Relaxed structures from a DFT study of these cases:
- an O vacancy with 2 N in place of 2 O beside it near the interface of amorphous HfO2 on amorphous In2O3
- an O vacancy near the interface of amorphous HfO2 on amorphous In2O3

They can include metastable forms and reference structures, such as a clean host or a free molecule. Learned potentials proposed many of the starting structures, and made any amorphous part.

A periodic cell (Hf40In52N2O155), relaxed in HSE06:
249
Lattice="11 0 0 0 11 0 0 0 26.2338" pbc="T T T"
O 10.861 9.509 0.028
O 9.509 7.182 0.317
Hf 7.702 8.127 0.26
O 5.76 9.463 0.32
O 10.979 4.545 0.412
Hf 5.59 5.507 0.37
O 3.88 6.443 0.517
O 1.014 0.869 0.587
In 1.788 5.669 0.57
In 9.803 0.234 0.675
O 7.713 0.863 0.762
O 2.695 3.68 0.992
O 2.715 9.74 1.1
In 5.706 0.353 1.428
In 0.739 2.905 1.434
In 4.168 8.309 1.356
O 3.768 1.307 1.626
O 6.525 7.103 1.627
O 8.632 9.353 1.699
In 10.734 8.318 1.908
O 9.874 1.97 1.957
O 1.523 7.223 2.048
In 7.923 2.88 2.07
O 5.587 4.603 2.139
In 2.087 0.178 2.468
O 6.118 2.017 2.664
In 4.209 3.083 2.722
O 0.998 4.739 2.906
O 8.305 4.763 2.927
O 0.224 10.135 3.059
O 1.325 1.965 3.306
O 4.192 7.609 3.339
O 5.626 10.237 3.281
In 6.593 5.92 3.444
In 7.465 9.258 3.365
In 10.155 5.322 3.615
O 10.089 7.427 3.747
In 2.361 6.468 3.773
In 10.258 1.519 3.994
O 8.238 2.122 4.169
O 3.5 4.539 4.165
O 7.211 7.595 4.446
O 2.654 10.603 4.521
In 6.334 1.001 4.614
O 4.351 2.051 4.673
In 1.609 3.615 4.658
In 4.205 9.096 4.83
O 10.468 3.47 4.87
O 7.916 10.517 4.927
In 0.782 9.6 5.027
O 2.23 8.067 5.26
O 6.416 5.032 5.416
In 8.274 3.613 5.646
O 1.323 5.604 5.556
In 8.977 7.525 5.615
O 10.698 0.477 5.7
O 9.214 5.499 5.65
In 4.789 3.756 5.837
In 3.204 0.891 6.16
O 5.068 10.719 6.155
O 6.662 2.421 6.277
O 1.814 2.526 6.417
O 10.357 8.903 6.446
O 4.628 7.958 6.595
In 8.993 10.546 6.67
In 10.794 4.921 6.925
In 2.642 6.751 6.952
In 6.008 6.38 7.148
O 7.612 7.857 7.15
O 4.179 5.247 7.229
O 4.198 2.381 7.477
O 9.662 3.146 7.511
In 0.342 1.583 7.553
O 1.884 10.909 7.646
In 5.99 1.411 7.937
In 5.708 9.387 7.86
O 7.391 10.796 8.014
O 1.551 4.957 8.116
O 10.046 6.319 8.303
O 10.126 0.11 8.396
O 1.645 7.672 8.487
In 2.974 3.613 8.604
O 7.268 5.125 8.609
In 0.416 9.315 8.583
In 8.278 7.152 9.035
O 5.928 7.676 9.031
O 4.689 10.977 9.005
O 1.521 2.143 9.398
In 8.783 3.605 9.423
In 0.708 6.059 9.638
O 9.575 8.858 9.624
In 2.683 0.332 9.655
O 6.591 2.35 9.681
In 8.63 10.822 9.988
O 4.046 4.163 10.219
In 6.033 4.433 10.189
O 10.473 4.431 10.259
O 1.404 9.924 10.434
O 9.342 1.824 10.615
O 6.737 10.028 10.687
In 5.617 0.777 10.91
O 7.904 7.276 11.107
In 5.702 7.999 11.075
In 0.425 2.793 11.152
O 3.609 7.42 11.23
O 7.828 4.264 11.336
O 0.465 7.159 11.35
O 3.646 1.019 11.425
O 1.709 4.696 11.553
O 5.691 5.891 11.66
In 9.684 8.246 11.695
In 2.049 8.556 11.879
In 3.65 5.381 12.05
O 9.086 10.232 12.078
In 8.32 2.586 12.445
O 6.813 1.143 12.522
O 0.981 1.427 12.749
In 0.069 5.438 12.662
In 7.544 5.895 12.768
O 10.292 3.55 12.917
O 5.93 8.771 13.05
In 3.125 2.011 13.199
O 4.496 3.544 13.184
O 9.468 6.777 13.266
O 0.272 8.926 13.283
In 7.308 10.284 13.314
In 10.559 10.863 13.39
O 3.203 8.982 13.56
O 9.311 1.489 14.024
O 1.732 3.563 14.146
O 7.27 3.585 14.166
N 3.801 6.027 14.287
N 6.518 6.243 14.547
Hf 4.783 7.907 14.516
Hf 0.141 2.481 14.631
O 0.637 6.141 14.562
O 3.707 0.647 14.761
Hf 5.357 4.465 14.8
O 8.88 9.331 14.788
Hf 10.432 7.785 14.948
In 2.273 10.026 15.036
O 0.619 0.373 15.181
O 6.977 0.457 15.189
Hf 2.274 5.152 15.274
Hf 8.011 2.321 15.582
O 9.769 3.647 15.649
O 6.227 8.573 15.832
O 1.071 8.469 15.876
O 3.598 3.699 15.964
Hf 5.066 0.905 16.23
O 9.196 6.559 16.19
O 3.617 8.655 16.239
O 5.966 2.698 16.292
Hf 7.106 6.923 16.417
Hf 8.155 10.192 16.544
O 9.19 0.984 16.604
O 0.927 2.394 16.6
O 5.628 5.456 16.788
Hf 9.416 4.794 17.242
O 10.139 9.775 17.186
O 1.78 5.126 17.261
Hf 0.096 0.674 17.443
O 8.044 3.349 17.438
O 6.173 10.733 17.438
O 3.689 1.151 17.64
Hf 2.211 8.389 17.632
Hf 2.564 3.145 17.651
O 7.937 8.463 17.762
O 1.639 10.319 17.876
Hf 6.248 4.085 18.026
O 0.413 7.418 18.189
O 7.665 5.689 18.26
O 4.423 3.428 18.588
O 10.62 4.434 18.749
Hf 9.846 8.658 18.848
O 8.334 10.531 18.866
O 1.531 1.677 18.973
O 10.123 1.52 19.095
Hf 6.504 9.749 19.127
O 2.937 6.663 19.177
O 3.264 9.159 19.301
Hf 2.97 0.203 19.402
Hf 1.097 5.837 19.371
O 5.837 7.884 19.387
O 2.152 3.979 19.617
O 5.01 10.874 19.922
O 9.023 7.22 19.989
Hf 0.246 2.92 20.138
O 6.132 4.492 20.102
Hf 7.142 6.431 20.234
O 10.435 9.908 20.297
Hf 8.931 0.621 20.476
Hf 3.981 7.671 20.487
Hf 4.112 3.622 20.551
O 7.212 1.827 20.676
O 0.495 7.423 20.699
O 3.626 1.71 20.868
O 7.15 10.236 21.115
O 0.258 4.905 21.172
O 1.902 10.756 21.236
O 8.417 5.148 21.322
O 9.605 2.483 21.37
O 5.438 6.67 21.483
Hf 5.665 0.781 21.62
Hf 0.816 9.111 21.757
Hf 7.436 3.522 21.883
O 3.214 4.776 21.925
Hf 9.884 6.539 21.88
O 1.101 2.479 21.991
O 2.768 8.065 22.028
O 7.769 7.59 22.063
O 5.372 2.865 22.181
O 9.306 0.123 22.429
O 9.989 8.518 22.679
Hf 2.482 1.075 22.815
O 4.252 10.927 22.761
Hf 8.031 9.554 22.921
Hf 1.321 4.446 22.998
O 6.425 4.822 23.206
O 0.676 6.455 23.18
Hf 10.229 1.78 23.314
Hf 6.401 6.844 23.389
O 6.769 0.34 23.559
O 8.213 2.792 23.551
Hf 4.409 4.427 23.631
O 6.128 8.868 23.67
O 0.822 0.601 23.841
O 2.996 2.847 23.793
O 1.127 9.034 23.843
O 4.497 6.474 23.941
O 10.773 3.652 23.998
O 9.273 6.255 23.955
Hf 2.572 7.32 24.011
O 2.495 5.223 24.484
Hf 4.997 10.314 24.583
Hf 10.447 7.871 24.727
O 8.553 9.001 24.833
O 3.136 0.484 24.885
O 3.467 8.946 24.936
O 9.368 1.137 25.063
Hf 7.436 1.766 25.14
In 9.413 4.693 25.326
O 6.854 6.582 25.401
O 4.98 3.912 25.513
Hf 1.732 10.17 25.539
O 5.481 1.134 25.628
O 1.234 7.311 25.607
In 3.563 2.278 25.893
O 7.846 3.586 26.208

A periodic cell (Hf40In52N2O155), relaxed in HSE06:
249
Lattice="11 0 0 0 11 0 0 0 26.2338" pbc="T T T"
O 10.89 9.496 0.043
Hf 5.506 5.548 0.318
O 9.519 7.186 0.333
Hf 7.716 8.123 0.255
O 5.8 9.48 0.299
O 10.971 4.527 0.401
O 3.808 6.484 0.548
O 1.052 0.86 0.575
In 9.833 0.226 0.657
O 7.742 0.833 0.748
In 1.747 5.676 0.664
O 2.7 3.674 1.004
O 2.75 9.722 1.129
In 5.728 0.37 1.401
In 0.747 2.891 1.412
In 4.25 8.327 1.397
O 3.782 1.3 1.615
O 6.437 7.181 1.624
O 8.635 9.337 1.716
O 9.891 1.964 1.925
In 10.704 8.348 1.933
In 7.942 2.887 2.028
O 5.56 4.651 2.094
O 1.475 7.262 2.102
In 2.103 0.185 2.466
O 6.118 2.055 2.62
In 4.199 3.112 2.684
O 0.99 4.772 2.878
O 8.29 4.774 2.921
O 0.201 10.194 3.078
O 1.339 1.98 3.302
O 5.62 10.256 3.263
In 6.573 5.944 3.409
O 4.175 7.63 3.384
In 7.455 9.267 3.374
In 10.145 5.355 3.602
In 2.345 6.509 3.806
O 10.066 7.458 3.773
In 10.266 1.504 3.958
O 8.241 2.106 4.118
O 3.478 4.563 4.149
O 7.2 7.598 4.448
O 2.639 10.629 4.531
In 6.327 1.032 4.57
O 4.343 2.075 4.639
In 1.583 3.648 4.64
O 10.447 3.476 4.81
In 4.181 9.129 4.848
O 7.879 10.529 4.944
In 0.758 9.633 5.044
O 2.2 8.103 5.299
O 6.402 5.067 5.388
In 8.287 3.619 5.58
O 9.205 5.513 5.643
O 1.287 5.625 5.558
In 8.961 7.541 5.641
O 10.681 0.515 5.709
In 4.78 3.799 5.79
In 3.186 0.939 6.146
O 6.668 2.449 6.225
O 5.051 10.762 6.164
O 1.805 2.61 6.443
O 10.329 8.943 6.459
O 4.603 8.005 6.613
In 8.968 10.579 6.676
In 10.756 4.966 6.957
In 2.591 6.793 6.989
In 5.993 6.429 7.1
O 4.153 5.295 7.19
O 7.578 7.911 7.157
O 4.205 2.425 7.425
In 0.31 1.623 7.542
O 9.629 3.168 7.47
O 1.874 10.981 7.648
In 5.672 9.45 7.848
In 5.988 1.454 7.887
O 7.372 10.836 8.039
O 1.519 5.06 8.14
O 10.005 6.42 8.277
O 10.099 0.152 8.406
In 2.904 3.634 8.48
O 1.608 7.724 8.537
O 7.259 5.226 8.575
In 0.393 9.371 8.615
O 4.675 0.078 9.025
In 8.242 7.232 9.062
O 5.894 7.786 9.057
O 1.466 2.216 9.371
In 8.704 3.576 9.392
O 6.635 2.47 9.589
In 2.66 0.446 9.67
In 0.595 6.113 9.671
O 9.56 8.901 9.679
In 8.618 10.872 10.007
O 4.051 4.163 10.079
O 10.409 4.417 10.125
In 6.043 4.536 10.127
O 1.413 10.008 10.433
O 9.286 1.883 10.653
O 6.686 10.181 10.78
In 5.579 0.957 10.877
In 0.337 2.865 11.142
O 7.844 7.372 11.142
In 5.621 8.111 11.077
O 3.492 7.472 11.256
O 3.62 1.314 11.382
O 7.738 4.365 11.408
O 0.396 7.167 11.42
O 5.605 5.998 11.544
O 1.615 4.744 11.562
In 3.574 5.426 11.699
In 9.626 8.289 11.797
In 1.941 8.633 11.907
O 9.037 10.319 12.056
O 6.712 1.335 12.529
In 8.289 2.707 12.504
O 0.981 1.608 12.772
In 7.392 6.06 12.807
O 10.233 3.671 12.935
In 0.091 5.54 12.885
O 5.895 8.798 13.027
In 3.031 2.361 13.138
In 7.189 10.392 13.166
O 4.253 4.069 13.264
O 0.223 8.999 13.265
O 9.387 6.828 13.376
O 3.216 9.097 13.501
In 10.342 10.85 13.574
O 9.262 1.57 14.047
O 1.641 3.852 14.242
O 7.229 3.503 14.338
N 6.092 6.239 14.502
O 3.721 1.041 14.621
Hf 0.153 2.602 14.603
O 8.919 9.431 14.628
Hf 4.759 8.149 14.677
O 0.665 6.319 14.752
In 2.325 10.418 14.767
Hf 5.443 4.275 14.93
Hf 10.438 7.969 15.123
O 6.935 0.33 15.151
O 0.577 0.513 15.158
Hf 2.297 5.379 15.617
Hf 8.007 2.126 15.704
O 9.733 3.551 15.729
O 6.437 8.618 15.683
O 1.198 8.835 15.684
N 3.439 7.03 15.905
O 3.621 3.837 15.992
O 3.93 9.722 16.09
Hf 4.999 0.606 16.227
O 9.044 6.41 16.167
O 5.972 2.495 16.399
Hf 7.073 6.809 16.441
Hf 8.079 9.931 16.498
O 9.22 0.693 16.609
O 0.983 2.414 16.613
O 5.827 5.197 16.791
O 9.927 8.972 16.929
Hf 2.446 8.417 17.184
Hf 9.384 4.705 17.318
Hf 0.17 0.763 17.424
O 1.733 4.979 17.425
O 6.326 10.741 17.531
O 3.665 1.092 17.643
O 8.129 3.14 17.566
Hf 2.648 3.025 17.698
O 7.566 8.293 17.769
O 1.461 10.288 17.916
Hf 6.339 3.868 18.119
O 0.824 7.399 18.091
O 7.691 5.547 18.327
O 4.465 3.359 18.608
O 10.631 4.436 18.803
O 8.588 10.211 18.848
Hf 10.18 8.554 18.938
O 10.115 1.513 19.048
O 1.531 1.598 18.974
O 3.238 8.934 19.096
Hf 6.621 9.612 19.137
Hf 2.935 0.03 19.366
Hf 1.266 5.785 19.37
O 5.838 7.809 19.493
O 2.163 3.826 19.642
O 3.204 6.179 19.632
O 9.086 7.216 19.913
O 4.969 10.633 19.942
Hf 0.26 2.893 20.13
O 6.168 4.424 20.157
Hf 7.175 6.38 20.245
O 10.595 9.922 20.343
Hf 8.984 0.523 20.43
Hf 4.036 7.634 20.533
O 7.235 1.759 20.601
Hf 4.122 3.614 20.561
O 0.496 7.459 20.584
O 3.703 1.64 20.803
O 7.225 10.209 21.067
O 0.324 4.898 21.177
O 2.018 10.662 21.234
O 9.627 2.423 21.345
O 8.463 5.109 21.326
Hf 5.649 0.723 21.527
O 5.481 6.599 21.564
Hf 0.898 9.062 21.808
Hf 7.464 3.455 21.851
Hf 9.928 6.51 21.86
O 1.13 2.432 21.987
O 3.225 4.668 22.001
O 7.825 7.547 22.031
O 2.796 8.02 22.087
O 5.402 2.801 22.169
O 9.33 0.081 22.392
O 10.032 8.484 22.676
Hf 2.53 1.045 22.808
O 4.301 10.906 22.76
Hf 8.057 9.523 22.912
Hf 1.35 4.419 23.005
O 6.483 4.742 23.23
O 0.703 6.448 23.155
Hf 10.267 1.73 23.28
Hf 6.485 6.771 23.401
O 6.816 0.264 23.548
O 8.249 2.723 23.517
Hf 4.457 4.365 23.643
O 6.164 8.8 23.658
O 0.863 0.532 23.79
O 3.03 2.787 23.83
O 9.286 6.228 23.94
O 1.161 8.982 23.89
O 10.794 3.599 23.987
O 4.587 6.394 24.066
Hf 2.621 7.264 24.069
O 2.516 5.188 24.486
Hf 5.042 10.279 24.567
Hf 10.467 7.841 24.735
O 8.579 8.973 24.826
O 3.168 0.431 24.883
O 9.408 1.072 25.028
O 3.511 8.904 24.958
Hf 7.474 1.706 25.105
In 9.425 4.638 25.284
O 6.91 6.537 25.439
O 4.977 3.884 25.548
O 5.508 1.118 25.593
O 1.236 7.255 25.62
Hf 1.78 10.127 25.559
In 3.564 2.243 25.893
O 7.899 3.512 26.169
